Relaxed structures from a DFT study of Cl on C's site in SiC (P63mc); 4H polytype, on the hexagonal site of C

They can include metastable forms, forms that only their symmetry keeps from distorting, and reference structures, such as a clean host or a free molecule. Many lattices were held, and may come from another functional. Learned potentials proposed many of the starting structures, and made any amorphous part.

A supercell with the defect (79 C, 1 Cl and 80 Si atoms, net moment 1 μB), relaxed in HSE06:
160
Lattice="-6.1558 10.6622 0 7.6948 -2.6655 -10.0772 -12.3116 -5.3311 0" pbc="T T T"
Si -0.004 -5.322 -10.071
Si -3.073 -0.021 -10.066
Si 0.029 -0.035 -10.071
Si -7.737 2.654 -10.075
Si 1.573 2.657 -10.071
Si 0.004 5.34 -10.068
Si 1.588 -2.666 -10.043
Si 4.58 -2.656 -10.045
Si -4.874 2.509 -9.97
Si -1.266 2.499 -9.961
Si -3.078 6.008 -9.822
C -6.153 -5.321 -8.194
C -3.077 -5.334 -8.193
C -7.699 -2.664 -8.197
C -4.616 -2.662 -8.195
C -1.54 -2.665 -8.198
C 1.507 -2.637 -8.157
C 4.655 -2.637 -8.157
C -9.236 -0.001 -8.188
C -6.164 -0.008 -8.19
C -3.074 -0.002 -8.188
C 0.004 0.003 -8.183
C 3.076 0.002 -8.189
C -4.635 2.649 -8.165
C -10.77 2.661 -8.195
C -7.701 2.66 -8.189
C -1.521 2.654 -8.158
C 1.546 2.666 -8.182
C -6.152 5.333 -8.188
C -0.001 5.332 -8.182
C -3.073 5.302 -8.117
Si -4.621 -6.227 -7.573
Si -3.074 -3.552 -7.574
Si -6.159 -3.549 -7.573
Si -0.005 -3.542 -7.552
Si -7.704 -0.897 -7.556
Si -4.62 -0.89 -7.562
Si -1.53 -0.896 -7.557
Si 4.623 -0.88 -7.554
Si -9.243 1.775 -7.557
Si 3.081 1.773 -7.557
Si -7.694 4.442 -7.563
Si 1.539 4.443 -7.552
Si -3.075 7.142 -7.606
Si 1.534 -0.883 -7.541
Si -6.187 1.756 -7.532
Si -3.076 1.763 -7.548
Si 0.028 1.761 -7.531
Si -4.619 4.445 -7.549
Si -1.536 4.446 -7.54
Si 0.002 7.12 -7.548
C -7.705 -6.213 -5.668
C -9.239 -3.553 -5.662
C -6.172 -3.542 -5.686
C -3.065 -3.546 -5.688
C -10.774 -0.889 -5.658
C -7.699 -0.889 -5.662
C -4.62 -0.879 -5.679
C -1.54 -0.888 -5.663
C -12.314 1.774 -5.653
C -9.237 1.774 -5.66
C -6.162 1.773 -5.655
C -3.079 1.78 -5.665
C -10.776 4.423 -5.684
C -7.692 4.435 -5.677
C -4.622 4.44 -5.662
C -1.535 4.441 -5.654
C -6.158 7.106 -5.659
C -3.082 7.12 -5.669
C 1.536 -0.881 -5.649
C 0 1.775 -5.648
Si -6.153 -5.326 -5.075
Si -4.617 -2.669 -5.074
Si -9.241 5.334 -5.078
Si -3.079 5.345 -5.053
Si -10.771 -2.664 -5.033
Si -7.701 -2.666 -5.048
Si -1.535 -2.667 -5.048
Si -12.311 0.001 -5.033
Si -9.233 0 -5.035
Si -6.156 -0.005 -5.038
Si -3.079 -0.001 -5.041
Si -0.002 -0.002 -5.029
Si 3.076 0.002 -5.038
Si -10.776 2.662 -5.044
Si -7.699 2.667 -5.039
Si -4.619 2.671 -5.042
Si -1.539 2.668 -5.032
Si -6.16 5.33 -5.043
Si -4.613 7.997 -5.044
Si -1.548 8 -5.049
C -7.696 -2.672 -3.155
C -4.617 -2.611 -3.173
C -6.155 0 -3.154
C -3.078 0.004 -3.156
C -13.854 2.662 -3.151
C -4.616 2.67 -3.162
C -12.36 5.302 -3.167
C -9.186 5.3 -3.172
C -6.152 5.329 -3.15
C -3.078 5.332 -3.157
C -7.697 7.991 -3.155
C -9.242 -5.332 -3.146
C -10.773 -2.667 -3.146
C -12.309 0 -3.146
C -9.231 -0.002 -3.145
C -0.008 -0.002 -3.143
C -10.771 2.667 -3.143
C -7.691 2.661 -3.149
C -1.54 2.666 -3.147
Si -10.772 6.22 -3.125
C -4.622 7.996 -3.149
Si -10.782 -4.444 -2.52
Si -7.707 -4.447 -2.531
Si -12.312 -1.777 -2.518
Si -9.233 -1.779 -2.519
Si -6.162 -1.772 -2.522
Si -3.071 -1.77 -2.523
Si -13.852 0.885 -2.529
Si -10.768 0.885 -2.518
Si -7.686 0.885 -2.511
Si -4.616 0.897 -2.525
Si -1.544 0.891 -2.509
Si -12.321 3.544 -2.531
Si -9.222 3.543 -2.528
Si -15.394 3.551 -2.525
Si -6.151 3.553 -2.523
Si -3.078 3.556 -2.525
Si -7.683 6.217 -2.531
Si -4.612 6.22 -2.527
Si -6.158 8.882 -2.52
C -6.211 -1.769 -0.651
C -10.787 -4.444 -0.625
C -12.311 -1.774 -0.625
C -9.235 -1.783 -0.624
C -13.851 0.876 -0.631
C -10.765 0.885 -0.624
C -7.679 0.885 -0.619
C -4.617 0.929 -0.646
C -1.545 0.898 -0.619
C -15.394 3.549 -0.625
C -12.322 3.519 -0.622
C -9.222 3.522 -0.624
C -6.152 3.557 -0.624
C -3.074 3.559 -0.628
C -13.874 6.215 -0.622
Cl -10.766 6.215 -0.614
C -7.669 6.221 -0.622
C -4.607 6.221 -0.629
C -9.176 8.898 -0.647
C -6.155 8.88 -0.623
Si -10.777 -2.665 -0.004
Si -12.308 -0.005 -0.005
Si -9.217 -0.002 -0.004
Si -0.021 -0.001 -0.005
Si -13.879 2.628 0
Si -4.61 2.672 -0.006
Si -1.54 2.665 -0.005
Si -3.076 5.324 -0.006
Si -4.625 7.994 0
